Relaxed surfaces of AlGaS3 (Cc)

Miller indices refer to the conventional cell with roughly a = 11.1 Å, b = 6.4 Å, c = 7.0 Å, beta = 121.2°. A slab's termination, or an adsorbate's site, needn't be the most stable one. Unless it was free, the lattice is the bulk crystal's, which may come from another functional.

A (010) slab (8 Al, 8 Ga and 24 S atoms), relaxed in r2SCAN:
40
Lattice="7.0618 0 0 -1.2221 9.6176 0 0 0 27.9346" pbc="T T F"
S 2.714 3.029 7.001
S 2.314 9.285 8.061
Ga 1.931 4.605 8.227
S 0.302 6.018 8.152
Al 2.286 1.383 8.408
S 0.581 1.577 9.757
S 4.768 7.922 10.21
Ga 2.816 9.18 10.221
Al 0.743 6.134 10.333
S 2.655 4.875 10.409
Ga -0.718 9.411 11.09
S 4.242 1.545 11.229
S 6.244 4.788 11.331
Al 4.354 6.049 11.426
S 1.13 8.069 11.432
S 6.91 0.123 13.325
Al 4.909 1.249 13.296
S 1.668 3.178 13.44
S 3.637 6.473 13.439
Ga -0.236 4.515 13.559
Ga 3.294 4.515 14.376
S 5.199 3.178 14.494
S 0.106 6.473 14.495
S 3.38 0.123 14.609
Al 1.378 1.249 14.639
Al 0.824 6.049 16.508
S 4.661 8.069 16.503
S 2.713 4.788 16.604
S 0.711 1.545 16.705
Ga 2.813 9.411 16.844
S 6.186 4.875 17.526
Al 4.273 6.134 17.602
S 1.237 7.922 17.725
Ga -0.715 9.18 17.714
S 4.112 1.577 18.178
Al 5.817 1.383 19.527
Ga 5.462 4.605 19.708
S 3.833 6.018 19.782
S 5.845 9.285 19.873
S 6.245 3.029 20.934

A (010) slab (8 Al, 8 Ga and 24 S atoms), relaxed in r2SCAN:
40
Lattice="7.0618 0 0 -1.2221 9.6176 0 0 0 24.8415" pbc="T T F"
S 0.232 0.08 6.757
S 1.844 3.109 6.916
S 4.12 6.208 6.906
Ga 6.038 5.427 7.526
Al 1.839 1.128 7.878
Ga 3.316 4.362 7.91
Al 6.015 1.166 8.144
S 0.731 6.54 8.1
S 3.912 0.079 8.181
S 5.418 3.365 8.214
S 0.621 1.413 9.891
Al 1.005 5.968 10.217
S 2.882 4.71 10.272
S 4.777 7.837 10.294
Ga 2.865 9.179 10.399
Ga -0.675 9.198 11.194
S 4.342 1.513 11.393
S -0.6 4.793 11.398
Al 4.44 5.884 11.431
S 1.242 7.923 11.417
Al 5.051 1.075 13.411
S 1.853 3.114 13.425
S 3.731 6.322 13.448
S -1.211 9.602 13.444
Ga -0.063 4.389 13.648
Ga 3.476 4.371 14.443
S 5.388 3.028 14.547
Al 1.616 1.16 14.624
S 2.271 9.519 14.57
S 0.01 6.222 14.95
S 4.807 8.174 16.628
S 1.342 1.731 16.741
S 3.301 4.888 16.661
Al 5.404 5.975 16.698
Ga 2.705 9.171 16.932
Al 1.228 5.937 16.963
Ga 6.649 0.618 17.315
S 4.732 1.399 17.935
S 1.233 7.918 17.925
S -0.379 4.889 18.084

A (110) slab (6 Al, 6 Ga and 18 S atoms), relaxed in r2SCAN with the first 12 atoms held:
30
Lattice="6.485 0 0 -3.1795 6.3055 0 0 0 29.1882" pbc="T T F"
S 4.59 3.07 11.503
S 0.401 5.862 12.328
S 1.399 2.411 13.316
Ga 3.461 3.138 13.547
S 3.648 5.366 14.182
Ga 1.452 6.079 14.246
S 4.695 1.939 15.088
Al 0.369 2.703 15.218
S 0.35 4.887 15.926
Al -1.83 5.549 16.235
S 1.381 1.452 16.86
S 3.677 4.244 17.686
S 0.915 2.562 6.978
S 4.38 4.031 7.976
Ga 0.076 4.158 8.355
S 3.534 0.378 8.783
Ga 1.559 1.549 8.835
Al 3.461 4.375 9.906
S 1.396 3.483 10.183
S 0.243 0.272 10.474
Al 4.545 0.839 10.766
Ga 0.308 1.465 18.857
S 4.735 0.474 18.983
Ga -1.715 4.55 19.562
S 0.251 3.54 19.863
S 1.491 0.388 20.467
Al 1.774 5.035 20.646
Al 3.586 1.288 20.805
S 3.468 3.564 21.226
S 1.216 6.275 22.365

A (201) slab (8 Al, 8 Ga and 24 S atoms), relaxed in r2SCAN with the first 16 atoms held:
40
Lattice="6.4516 0 0 -3.2258 11.0796 0 0 0 26.7729" pbc="T T F"
S 0.562 3.125 11.111
S -0.595 9.564 11.567
Ga 2.805 2.755 11.652
S 3.772 4.795 12.14
Al -2.614 9.087 12.247
S 2.663 11.024 12.643
S 0.595 6.383 13.1
Ga 0.421 10.653 13.184
S 2.68 1.614 13.673
Al 2.614 5.906 13.779
S 3.788 7.843 14.176
S -0.595 3.202 14.632
Ga -0.421 7.472 14.717
S 0.546 9.512 15.205
Al 3.838 2.725 15.312
S 2.663 4.662 15.708
S 3.902 8.036 7.048
S 0.749 9.631 7.713
Al -0.654 8.081 8.032
S 2.606 4.947 8.46
Ga 2.803 9.316 8.537
S 0.59 0.159 9.021
Al 0.809 4.665 9.572
S -0.605 6.361 9.583
S 3.832 1.741 10.004
Ga 3.616 6.008 10.146
Al 5.843 1.079 10.588
S 2.678 8.013 10.609
Ga 0.454 4.148 16.327
S -2.732 10.882 16.445
S -0.534 6.326 16.718
Al -0.534 10.731 16.842
S 3.758 1.57 17.262
Al 0.7 7.793 17.814
Ga 6.029 1.308 18.053
S 2.784 7.436 18.16
S 0.455 3.303 18.369
Ga 3.557 9.509 18.398
S -0.478 9.442 18.73
S 2.75 11.001 19.801

A (10-1) slab (6 Al, 6 Ga and 18 S atoms), relaxed in r2SCAN with the first 10 atoms held:
30
Lattice="6.4516 0 0 0 9.6949 0 0 0 23.1912" pbc="T T F"
S 0.546 3.329 10.473
S 2.68 8.177 10.473
Al 5.84 1.423 11.007
Al 3.838 6.27 11.007
S 3.821 1.916 11.675
S 5.857 6.763 11.675
Ga 2.805 0.037 12.196
Ga 0.421 4.885 12.196
S 0.562 0.433 12.718
S 2.663 5.281 12.718
S 5.934 2.891 6.907
S 3.743 7.738 6.907
S 2.754 1.438 7.931
S 0.472 6.285 7.931
Al 0.608 1.401 7.982
Al 2.618 6.249 7.982
Ga 6.008 4.368 8.579
Ga 3.67 9.215 8.579
S 3.731 4.786 9.278
S 5.947 9.633 9.278
S 5.944 3.765 13.953
S 3.733 8.612 13.953
Al 0.562 1.775 14.615
Al 2.664 6.623 14.615
Ga 3.921 0.743 15.317
Ga 5.756 5.59 15.317
S 2.523 2.371 15.421
S 0.703 7.218 15.421
S 5.839 0.948 16.293
S 3.838 5.795 16.293
